Relaxed structures from a DFT study of the asymmetric 56.4° tilt grain boundary about [111], (-5 9 -4)/(-18 7 11) in fcc Ir

They can include metastable forms and reference structures, such as a clean host or a free molecule. Learned potentials proposed many of the starting structures, and made any amorphous part.

A form of the boundary (Ir359), relaxed in r2SCAN:
359
Lattice="6.6597 0 0.0014 -2.2199 24.5947 -0.0046 0.02 3.6359 31.7195" pbc="T T T"
Ir 4.458 4.788 0.025
Ir 4.458 7.506 0.221
Ir -0.007 22.528 0.218
Ir 4.453 10.231 0.351
Ir 4.435 12.938 0.394
Ir 2.224 0.651 0.482
Ir 4.416 15.66 0.492
Ir 4.412 18.386 0.634
Ir 2.234 3.372 0.739
Ir 4.42 21.118 0.843
Ir 2.242 6.096 0.958
Ir 2.241 8.814 1.101
Ir 4.431 23.837 1.101
Ir 2.228 11.534 1.155
Ir 2.205 14.262 1.213
Ir 2.193 16.991 1.32
Ir 0.002 1.962 1.363
Ir 2.199 19.713 1.496
Ir 0.011 4.689 1.603
Ir 2.209 22.427 1.74
Ir 0.013 7.421 1.792
Ir 0.011 10.134 1.929
Ir 4.441 0.548 2.004
Ir -0.009 12.855 1.991
Ir -0.017 15.571 2.058
Ir -0.02 18.295 2.211
Ir 4.449 3.269 2.261
Ir -0.005 21.013 2.435
Ir 4.458 5.996 2.488
Ir 4.456 8.718 2.656
Ir 0.005 23.724 2.694
Ir 4.447 11.44 2.773
Ir 4.438 14.151 2.781
Ir 4.426 16.879 2.861
Ir 2.233 1.847 2.957
Ir 4.432 19.611 3.028
Ir 2.243 4.575 3.202
Ir 4.441 22.316 3.277
Ir 2.246 7.309 3.401
Ir 0.012 0.437 3.543
Ir 2.243 10.028 3.481
Ir 2.217 12.746 3.498
Ir 2.197 15.486 3.575
Ir 2.195 18.211 3.747
Ir 0.018 3.165 3.8
Ir 0.025 5.901 4.036
Ir 2.208 20.918 3.984
Ir 0.023 8.626 4.228
Ir 2.217 23.622 4.246
Ir -0.012 11.346 4.348
Ir -0.017 14.079 4.384
Ir 4.446 1.741 4.514
Ir 0.018 16.793 4.475
Ir 0.012 19.497 4.686
Ir 4.453 4.471 4.768
Ir 0.017 22.198 4.941
Ir 4.446 7.203 4.999
Ir 4.439 15.386 5.106
Ir 4.471 9.93 5.162
Ir 4.415 18.124 5.214
Ir 0.022 24.907 5.206
Ir 4.517 12.694 5.316
Ir 2.247 3.04 5.461
Ir 4.431 20.812 5.455
Ir 2.243 5.782 5.698
Ir 2.29 14.009 5.745
Ir 4.442 23.502 5.719
Ir 2.221 11.291 5.78
Ir 2.235 8.526 5.906
Ir 2.282 16.707 5.897
Ir 0.009 1.624 5.982
Ir 2.273 19.39 6.138
Ir 0.015 4.35 6.24
Ir 2.271 22.079 6.401
Ir 0.01 7.101 6.488
Ir 0.223 12.664 6.617
Ir 0.07 9.877 6.713
Ir 2.277 24.778 6.671
Ir 4.498 2.899 6.939
Ir -1.041 16.638 6.943
Ir 4.49 5.63 7.196
Ir -1.048 19.298 7.201
Ir 4.478 8.363 7.455
Ir 1.009 15.199 7.541
Ir -1.055 21.979 7.479
Ir 3.895 10.924 7.594
Ir -1.06 24.685 7.756
Ir 1.102 17.884 7.881
Ir 1.159 2.79 8.026
Ir 3.468 13.751 7.958
Ir 1.107 20.56 8.162
Ir 1.155 5.509 8.294
Ir 3.358 16.443 8.338
Ir 1.109 23.247 8.439
Ir 1.133 8.241 8.579
Ir 3.334 1.349 8.715
Ir 5.582 12.41 8.669
Ir 3.354 19.145 8.65
Ir 3.345 21.831 8.938
Ir 3.343 4.057 8.989
Ir 1.119 10.905 8.973
Ir -1.122 15.029 8.98
Ir 3.345 24.521 9.227
Ir 3.353 6.762 9.276
Ir -1.121 17.71 9.327
Ir 5.569 2.619 9.512
Ir 1.157 13.544 9.515
Ir 3.377 9.425 9.617
Ir -1.117 20.404 9.624
Ir 5.571 5.322 9.797
Ir -1.115 23.084 9.906
Ir 3.326 12.09 10.018
Ir 1.117 16.248 9.963
Ir 5.582 8.02 10.13
Ir 1.11 1.177 10.192
Ir 1.114 18.949 10.304
Ir 1.118 3.877 10.468
Ir 3.335 14.801 10.466
Ir 5.602 10.669 10.621
Ir 1.114 21.635 10.605
Ir 1.129 6.565 10.758
Ir 3.332 17.513 10.842
Ir 1.117 24.321 10.896
Ir 1.142 9.234 11.131
Ir 5.572 13.367 11.088
Ir 3.343 2.417 11.178
Ir 3.334 20.207 11.161
Ir 3.355 5.109 11.469
Ir -1.108 16.068 11.468
Ir 3.336 22.892 11.464
Ir 1.135 11.898 11.608
Ir 3.361 7.786 11.793
Ir -1.113 18.769 11.816
Ir 3.34 25.576 11.757
Ir 5.571 3.667 12.047
Ir 1.115 14.6 12.034
Ir -1.117 21.451 12.125
Ir 3.367 10.467 12.16
Ir 5.583 6.35 12.36
Ir 1.106 17.315 12.417
Ir -1.112 24.134 12.428
Ir 3.354 13.17 12.584
Ir 1.114 2.223 12.716
Ir 5.586 9.018 12.727
Ir 1.1 20.008 12.754
Ir 1.127 4.907 13.013
Ir 3.335 15.873 12.972
Ir 1.101 22.691 13.066
Ir 5.575 11.703 13.159
Ir 1.135 7.589 13.334
Ir 3.327 18.572 13.329
Ir 1.108 25.373 13.364
Ir -1.099 14.416 13.572
Ir 3.339 3.462 13.652
Ir 1.138 10.254 13.734
Ir 3.329 21.258 13.66
Ir -1.11 17.115 13.939
Ir 3.35 6.137 13.969
Ir 3.333 23.938 13.969
Ir 1.131 12.947 14.133
Ir 5.562 2.021 14.266
Ir 3.358 8.816 14.308
Ir -1.114 19.814 14.302
Ir 1.116 15.658 14.518
Ir 5.574 4.701 14.563
Ir -1.113 22.498 14.628
Ir 3.35 11.505 14.692
Ir 5.582 7.367 14.907
Ir 1.105 18.368 14.902
Ir -1.104 25.174 14.936
Ir 3.345 14.217 15.09
Ir 1.127 3.257 15.231
Ir 1.108 21.053 15.246
Ir 5.577 10.046 15.264
Ir 1.137 5.935 15.538
Ir 3.33 16.927 15.474
Ir 5.566 12.746 15.648
Ir 1.111 23.731 15.563
Ir 3.326 19.616 15.84
Ir 1.14 8.61 15.88
Ir 1.123 26.41 15.855
Ir -1.1 15.479 16.072
Ir 3.355 4.494 16.157
Ir 1.136 11.298 16.246
Ir 3.329 22.29 16.182
Ir 3.359 7.172 16.474
Ir -1.11 18.179 16.457
Ir 3.339 24.968 16.489
Ir 1.121 14.008 16.631
Ir 5.571 3.051 16.784
Ir 3.361 9.858 16.818
Ir -1.115 20.858 16.814
Ir 1.117 16.72 17.028
Ir 5.579 5.727 17.092
Ir 3.35 12.568 17.202
Ir -1.108 23.524 17.158
Ir 5.58 8.411 17.418
Ir 1.108 19.409 17.412
Ir -1.096 26.204 17.454
Ir 3.335 15.278 17.587
Ir 1.134 4.288 17.751
Ir 5.577 11.11 17.781
Ir 1.117 22.088 17.751
Ir 3.328 17.971 17.986
Ir 1.138 6.967 18.06
Ir 5.566 13.81 18.148
Ir 1.128 24.763 18.068
Ir 3.358 2.853 18.356
Ir 1.139 9.653 18.391
Ir 3.332 20.636 18.386
Ir -1.108 16.522 18.561
Ir 3.365 5.535 18.654
Ir 1.131 12.352 18.748
Ir 3.339 23.319 18.707
Ir 3.367 8.217 18.966
Ir -1.12 19.208 18.993
Ir 3.352 26.002 19.004
Ir 1.112 15.055 19.136
Ir 5.579 4.091 19.292
Ir 3.36 10.911 19.303
Ir -1.117 21.875 19.36
Ir 5.583 6.774 19.595
Ir 1.1 17.758 19.56
Ir 3.352 13.625 19.686
Ir -1.104 24.558 19.673
Ir 5.58 9.456 19.904
Ir 1.105 20.439 19.927
Ir 1.126 2.649 19.963
Ir 3.331 16.327 20.112
Ir 1.131 5.333 20.256
Ir 5.574 12.157 20.252
Ir 1.112 23.117 20.251
Ir 1.123 25.808 20.542
Ir 1.133 8.018 20.559
Ir -1.106 14.858 20.632
Ir 3.324 18.991 20.589
Ir 3.349 3.904 20.825
Ir 1.135 10.712 20.878
Ir 3.338 21.66 20.963
Ir 3.352 6.591 21.115
Ir -1.136 17.557 21.099
Ir 1.131 13.424 21.254
Ir 3.348 24.348 21.252
Ir 3.353 9.276 21.416
Ir 3.356 27.048 21.529
Ir -1.116 20.205 21.59
Ir 1.141 16.136 21.702
Ir 5.581 5.141 21.814
Ir 3.349 11.977 21.758
Ir -1.105 22.903 21.923
Ir 5.583 7.822 22.096
Ir 1.089 18.8 22.104
Ir 3.309 14.681 22.205
Ir -1.102 25.606 22.208
Ir 5.587 10.515 22.393
Ir 1.114 21.463 22.444
Ir 1.122 3.705 22.493
Ir 5.589 13.196 22.74
Ir 3.347 17.32 22.747
Ir 1.124 24.169 22.732
Ir 1.121 6.394 22.782
Ir 1.133 26.877 23.005
Ir 1.113 9.08 23.07
Ir -1.116 15.815 23.051
Ir 3.334 19.985 23.141
Ir 3.358 4.978 23.281
Ir 1.109 11.782 23.382
Ir 3.311 22.716 23.426
Ir 3.359 7.665 23.558
Ir 3.308 25.435 23.694
Ir 3.365 10.341 23.839
Ir 0.998 14.474 23.762
Ir 5.527 3.54 23.964
Ir 0.572 17.301 24.126
Ir 5.521 6.246 24.241
Ir 3.458 13.026 24.179
Ir -0.011 19.863 24.265
Ir 5.515 8.927 24.519
Ir -0.023 22.595 24.524
Ir 5.507 11.587 24.777
Ir -0.031 25.327 24.781
Ir 2.189 3.447 25.049
Ir 4.397 18.349 25.007
Ir 4.243 15.561 25.104
Ir 4.457 21.124 25.232
Ir 2.196 6.146 25.319
Ir 4.451 23.875 25.48
Ir 2.194 8.835 25.582
Ir 4.458 26.602 25.738
Ir 2.185 11.519 25.823
Ir 2.231 19.699 25.814
Ir 2.245 16.934 25.94
Ir 0.025 4.723 26.001
Ir 2.177 14.216 25.976
Ir 2.223 22.443 26.022
Ir 0.036 7.413 26.265
Ir 2.22 25.185 26.259
Ir -0.051 15.531 26.404
Ir 4.444 3.318 26.514
Ir 0.052 10.101 26.506
Ir 0.028 12.839 26.614
Ir -0.005 18.295 26.558
Ir 0.02 21.022 26.721
Ir 4.449 6.027 26.779
Ir 4.454 8.728 27.035
Ir 0.013 23.755 26.952
Ir 4.449 11.432 27.245
Ir 0.02 26.484 27.206
Ir 4.483 14.147 27.336
Ir 4.478 16.879 27.372
Ir 2.249 4.603 27.474
Ir 4.443 19.599 27.493
Ir 2.259 7.307 27.736
Ir 4.441 22.324 27.684
Ir 4.449 25.06 27.92
Ir 2.271 10.014 27.974
Ir 2.27 12.739 28.145
Ir 2.249 15.479 28.222
Ir 2.223 18.197 28.239
Ir 4.455 27.788 28.177
Ir 2.22 20.916 28.319
Ir 0.026 5.909 28.443
Ir 2.224 23.65 28.518
Ir 0.035 8.615 28.692
Ir 2.233 26.378 28.763
Ir 0.041 11.346 28.859
Ir 0.029 14.074 28.939
Ir 0.02 16.785 28.948
Ir 4.462 4.501 29.026
Ir 0.01 19.507 29.064
Ir 0.008 22.229 29.232
Ir 4.472 7.212 29.285
Ir 4.486 9.93 29.509
Ir 0.018 24.956 29.459
Ir 4.483 12.654 29.662
Ir 4.476 15.37 29.729
Ir 0.026 27.678 29.717
Ir 4.456 18.091 29.791
Ir 4.453 20.804 29.929
Ir 2.257 5.798 29.981
Ir 4.455 23.537 30.117
Ir 2.268 8.512 30.224
Ir 2.273 11.234 30.4
Ir 4.465 26.263 30.357
Ir 2.261 13.963 30.507
Ir 0.036 4.388 30.619
Ir 2.239 16.691 30.565
Ir 2.226 19.411 30.619
Ir 2.225 22.129 30.763
Ir 0.046 7.108 30.877
Ir 2.232 24.853 30.981
Ir 0.055 9.839 31.086
Ir 0.051 12.565 31.228
Ir 2.242 27.574 31.238
Ir 0.031 15.287 31.326
Ir 0.014 17.994 31.369
Ir 4.473 5.697 31.502
Ir 0.008 20.72 31.499
Ir 0.009 23.438 31.696

A form of the boundary (Ir357), relaxed in r2SCAN:
357
Lattice="6.6597 0 0.0021 -2.2199 24.5947 -0.0012 -0.0088 3.6232 31.5547" pbc="T T T"
Ir 4.463 4.798 0.028
Ir 4.465 7.527 0.225
Ir -0.007 22.525 0.216
Ir 4.456 10.244 0.361
Ir 4.433 12.933 0.387
Ir 2.225 0.653 0.482
Ir 4.413 15.638 0.474
Ir 4.407 18.37 0.628
Ir 2.238 3.378 0.739
Ir 4.417 21.112 0.835
Ir 2.246 6.112 0.959
Ir 2.247 8.843 1.124
Ir 4.431 23.834 1.094
Ir 2.236 11.536 1.184
Ir 2.202 14.238 1.223
Ir 2.188 16.963 1.299
Ir 0.004 1.963 1.358
Ir 2.194 19.7 1.481
Ir 0.015 4.696 1.595
Ir 2.208 22.422 1.729
Ir 0.018 7.437 1.794
Ir 4.442 0.546 1.995
Ir 0.016 10.152 1.964
Ir -0.005 12.843 2.028
Ir -0.025 15.545 2.059
Ir -0.027 18.28 2.197
Ir 4.454 3.271 2.252
Ir -0.01 21.005 2.42
Ir 4.459 6.007 2.478
Ir 4.464 8.736 2.677
Ir 0.004 23.719 2.682
Ir 4.452 11.446 2.808
Ir 4.436 14.135 2.785
Ir 4.416 16.855 2.849
Ir 2.236 1.847 2.946
Ir 4.429 19.602 3.006
Ir 2.244 4.58 3.19
Ir 4.439 22.312 3.259
Ir 2.252 7.318 3.404
Ir 0.013 0.432 3.527
Ir 2.253 10.049 3.567
Ir 2.219 12.731 3.554
Ir 2.179 15.452 3.584
Ir 2.186 18.198 3.715
Ir 0.024 3.163 3.781
Ir 0.028 5.904 4.015
Ir 2.203 20.907 3.957
Ir 0.033 8.637 4.229
Ir 2.215 23.614 4.225
Ir 0.023 11.357 4.424
Ir -0.017 14.049 4.444
Ir 4.448 1.737 4.491
Ir 0.003 16.78 4.45
Ir 4.455 4.469 4.743
Ir 0.007 19.486 4.656
Ir 0.018 22.188 4.92
Ir 4.462 7.206 4.979
Ir 4.418 15.348 5.109
Ir 4.459 9.943 5.196
Ir 4.398 18.12 5.181
Ir 0.025 24.899 5.186
Ir 2.253 3.031 5.44
Ir 4.53 12.673 5.403
Ir 4.424 20.805 5.425
Ir 2.255 5.774 5.679
Ir 4.44 23.492 5.691
Ir 2.279 13.967 5.793
Ir 2.251 8.525 5.895
Ir 2.274 16.709 5.86
Ir 0.01 1.614 5.951
Ir 2.248 11.264 6.097
Ir 2.266 19.38 6.101
Ir 0.018 4.345 6.207
Ir 2.273 22.071 6.368
Ir 0.022 7.081 6.454
Ir 2.284 24.772 6.64
Ir 0.028 9.835 6.696
Ir 4.507 2.893 6.903
Ir 0.117 12.622 6.93
Ir -1.055 16.654 6.897
Ir 4.504 5.628 7.161
Ir -1.057 19.297 7.159
Ir 4.492 8.37 7.411
Ir -1.06 21.97 7.443
Ir 0.963 15.218 7.469
Ir 4.488 11.105 7.679
Ir -1.061 24.673 7.718
Ir 1.086 17.886 7.833
Ir 3.691 13.631 7.868
Ir 1.16 2.781 7.983
Ir 1.097 20.555 8.117
Ir 1.164 5.496 8.247
Ir 3.338 16.422 8.275
Ir 1.1 23.238 8.393
Ir 1.152 8.224 8.519
Ir 3.344 19.137 8.597
Ir 3.328 1.342 8.668
Ir 1.117 10.934 8.835
Ir 3.336 4.05 8.936
Ir -1.125 15.01 8.901
Ir 3.337 21.817 8.894
Ir 3.345 6.768 9.208
Ir 3.339 24.506 9.178
Ir -1.141 17.702 9.278
Ir 1.083 13.524 9.368
Ir 5.565 2.612 9.455
Ir 3.357 9.477 9.506
Ir -1.129 20.378 9.578
Ir 5.57 5.317 9.73
Ir 3.355 12.109 9.908
Ir 1.108 16.23 9.893
Ir -1.124 23.072 9.861
Ir 5.571 8.025 10.026
Ir 1.103 1.172 10.14
Ir 1.104 18.939 10.251
Ir 1.11 3.869 10.412
Ir 5.574 10.717 10.377
Ir 3.31 14.762 10.354
Ir 1.1 21.623 10.555
Ir 1.122 6.572 10.687
Ir 3.319 17.501 10.776
Ir 1.108 24.308 10.841
Ir 5.564 13.343 10.944
Ir 1.126 9.259 11.004
Ir 3.337 2.409 11.118
Ir 3.318 20.195 11.109
Ir 3.345 5.109 11.395
Ir -1.137 16.041 11.38
Ir 3.323 22.879 11.411
Ir 1.115 11.903 11.457
Ir 3.354 7.808 11.695
Ir 3.33 25.566 11.696
Ir -1.128 18.755 11.759
Ir 1.099 14.58 11.935
Ir 5.56 3.665 11.974
Ir 3.357 10.483 12.057
Ir -1.132 21.437 12.074
Ir 5.574 6.36 12.264
Ir 1.087 17.293 12.343
Ir -1.124 24.121 12.369
Ir 3.344 13.158 12.473
Ir 1.105 2.217 12.65
Ir 5.582 9.043 12.599
Ir 1.083 19.991 12.698
Ir 1.117 4.91 12.931
Ir 3.319 15.861 12.891
Ir 5.57 11.706 13.037
Ir 1.088 22.676 13.01
Ir 1.127 7.598 13.238
Ir 3.311 18.558 13.265
Ir 1.097 25.364 13.296
Ir -1.112 14.401 13.475
Ir 3.329 3.462 13.575
Ir 1.129 10.266 13.626
Ir 3.312 21.242 13.606
Ir 3.34 6.153 13.866
Ir -1.127 17.103 13.865
Ir 3.319 23.925 13.907
Ir 1.115 12.945 14.035
Ir 5.552 2.016 14.191
Ir 3.347 8.828 14.209
Ir -1.133 19.797 14.245
Ir 1.102 15.648 14.443
Ir 5.563 4.706 14.473
Ir 3.344 11.51 14.592
Ir -1.128 22.478 14.573
Ir 5.572 7.391 14.782
Ir 1.086 18.35 14.835
Ir -1.116 25.162 14.865
Ir 3.325 14.209 14.999
Ir 1.117 3.256 15.146
Ir 5.571 10.059 15.158
Ir 1.087 21.037 15.186
Ir 1.126 5.942 15.438
Ir 3.314 16.912 15.4
Ir 1.098 23.717 15.495
Ir 5.558 12.755 15.573
Ir 3.33 1.811 15.777
Ir 1.133 8.621 15.774
Ir 3.308 19.596 15.781
Ir -1.117 15.462 15.982
Ir 3.343 4.5 16.06
Ir 3.315 22.275 16.116
Ir 1.127 11.305 16.154
Ir 3.353 7.18 16.369
Ir -1.13 18.158 16.397
Ir 3.324 24.961 16.409
Ir 1.116 14.008 16.555
Ir 5.557 3.055 16.69
Ir 3.354 9.867 16.72
Ir -1.131 20.826 16.773
Ir 5.569 5.739 16.982
Ir 1.097 16.708 16.963
Ir 3.339 12.569 17.112
Ir -1.122 23.511 17.082
Ir 5.574 8.42 17.309
Ir 1.094 19.39 17.346
Ir -1.111 26.201 17.364
Ir 3.326 15.272 17.519
Ir 1.122 4.293 17.647
Ir 5.568 11.114 17.689
Ir 1.101 22.064 17.689
Ir 1.129 6.975 17.949
Ir 3.312 17.951 17.929
Ir 1.112 24.755 17.979
Ir 5.553 13.816 18.08
Ir 3.344 2.853 18.259
Ir 1.13 9.659 18.29
Ir 3.314 20.619 18.316
Ir 3.353 5.542 18.545
Ir -1.129 16.512 18.518
Ir 3.324 23.307 18.624
Ir 1.122 12.357 18.664
Ir 3.358 8.226 18.857
Ir 3.336 26 18.905
Ir -1.141 19.174 18.956
Ir 1.097 15.059 19.082
Ir 5.565 4.096 19.185
Ir 3.354 10.924 19.212
Ir -1.133 21.858 19.291
Ir 5.573 6.78 19.481
Ir 1.083 17.734 19.498
Ir 3.342 13.638 19.62
Ir -1.119 24.552 19.58
Ir 5.569 9.462 19.795
Ir 1.11 2.651 19.858
Ir 1.086 20.409 19.859
Ir 1.118 5.339 20.144
Ir 3.326 16.314 20.098
Ir 5.578 12.176 20.175
Ir 1.096 23.108 20.16
Ir 1.123 8.022 20.446
Ir 1.104 25.808 20.436
Ir -1.123 14.874 20.61
Ir 3.315 18.959 20.55
Ir 3.333 3.909 20.713
Ir 1.122 10.716 20.779
Ir 3.319 21.645 20.867
Ir 3.341 6.594 20.999
Ir 3.33 24.348 21.143
Ir 1.131 13.455 21.201
Ir -1.133 17.5 21.177
Ir 3.337 9.278 21.303
Ir 3.338 27.046 21.414
Ir -1.13 20.192 21.529
Ir 1.086 16.108 21.647
Ir 5.565 5.145 21.694
Ir 3.333 11.987 21.662
Ir -1.13 22.9 21.825
Ir 5.57 7.839 21.977
Ir 1.084 18.741 22.049
Ir -1.124 25.605 22.1
Ir 3.358 14.693 22.187
Ir 5.582 10.515 22.277
Ir 1.096 21.449 22.346
Ir 1.102 3.711 22.377
Ir 1.105 24.167 22.619
Ir 1.104 6.4 22.661
Ir 5.566 13.207 22.654
Ir 3.323 17.283 22.72
Ir 1.113 26.875 22.887
Ir 1.097 9.08 22.958
Ir 3.289 19.993 23.036
Ir 3.341 4.979 23.161
Ir 1.103 11.795 23.279
Ir 3.277 22.721 23.308
Ir 3.344 7.662 23.438
Ir 3.281 25.436 23.572
Ir 3.355 10.331 23.721
Ir 0.75 14.586 23.687
Ir 5.502 3.544 23.837
Ir -0.047 17.112 23.876
Ir 5.501 6.247 24.112
Ir 3.478 12.999 24.086
Ir -0.051 19.847 24.144
Ir 5.498 8.92 24.395
Ir -0.064 22.59 24.394
Ir 4.324 15.596 24.625
Ir 5.496 11.563 24.658
Ir -0.066 25.324 24.651
Ir 2.157 3.445 24.915
Ir 4.413 18.382 24.859
Ir 4.419 21.137 25.101
Ir 2.168 6.147 25.186
Ir 4.423 23.872 25.348
Ir 2.175 8.837 25.454
Ir 2.193 16.953 25.458
Ir 4.431 26.604 25.603
Ir 2.167 11.508 25.695
Ir 2.19 19.692 25.66
Ir 2.162 14.251 25.762
Ir 0.001 4.725 25.864
Ir 2.186 22.444 25.876
Ir 0.017 7.412 26.13
Ir 2.188 25.186 26.115
Ir -0.09 15.544 26.152
Ir 4.416 3.318 26.369
Ir 0.043 10.098 26.374
Ir 0.023 12.869 26.446
Ir -0.018 18.274 26.359
Ir 4.423 6.03 26.635
Ir -0.021 21.011 26.576
Ir -0.014 23.748 26.812
Ir 4.434 8.731 26.899
Ir 4.438 11.437 27.105
Ir 4.458 14.168 27.111
Ir 4.418 16.861 27.131
Ir -0.007 26.48 27.063
Ir 2.226 4.603 27.33
Ir 4.408 19.58 27.326
Ir 4.413 22.314 27.539
Ir 2.238 7.311 27.598
Ir 2.255 10.019 27.84
Ir 4.417 25.054 27.773
Ir 2.262 12.765 27.971
Ir 2.222 15.486 28
Ir 2.187 18.168 27.988
Ir 4.428 27.785 28.028
Ir 2.189 20.899 28.151
Ir 0.002 5.905 28.296
Ir 2.197 23.637 28.365
Ir 0.012 8.615 28.548
Ir 2.205 26.37 28.608
Ir 0.025 11.362 28.706
Ir -0.012 16.771 28.746
Ir 0.005 14.083 28.77
Ir 4.437 4.498 28.873
Ir -0.023 19.481 28.878
Ir 4.451 7.213 29.135
Ir -0.018 22.21 29.076
Ir -0.013 24.946 29.303
Ir 4.468 9.938 29.357
Ir 4.466 12.673 29.496
Ir 4.446 15.374 29.527
Ir 4.425 18.065 29.59
Ir -0.001 27.672 29.56
Ir 2.233 5.796 29.826
Ir 4.423 20.78 29.761
Ir 4.426 23.521 29.96
Ir 2.247 8.517 30.074
Ir 4.437 26.254 30.197
Ir 2.253 11.254 30.256
Ir 2.238 13.979 30.332
Ir 2.205 16.681 30.37
Ir 2.194 19.374 30.431
Ir 0.01 4.383 30.46
Ir 2.195 22.105 30.596
Ir 0.024 7.105 30.72
Ir 2.203 24.839 30.816
Ir 0.034 9.847 30.927
Ir 0.028 12.58 31.081
Ir 2.216 27.564 31.072
Ir 0.008 15.284 31.168
Ir -0.015 17.973 31.193
Ir 4.448 5.693 31.339
Ir -0.025 20.69 31.33
Ir -0.022 23.419 31.527
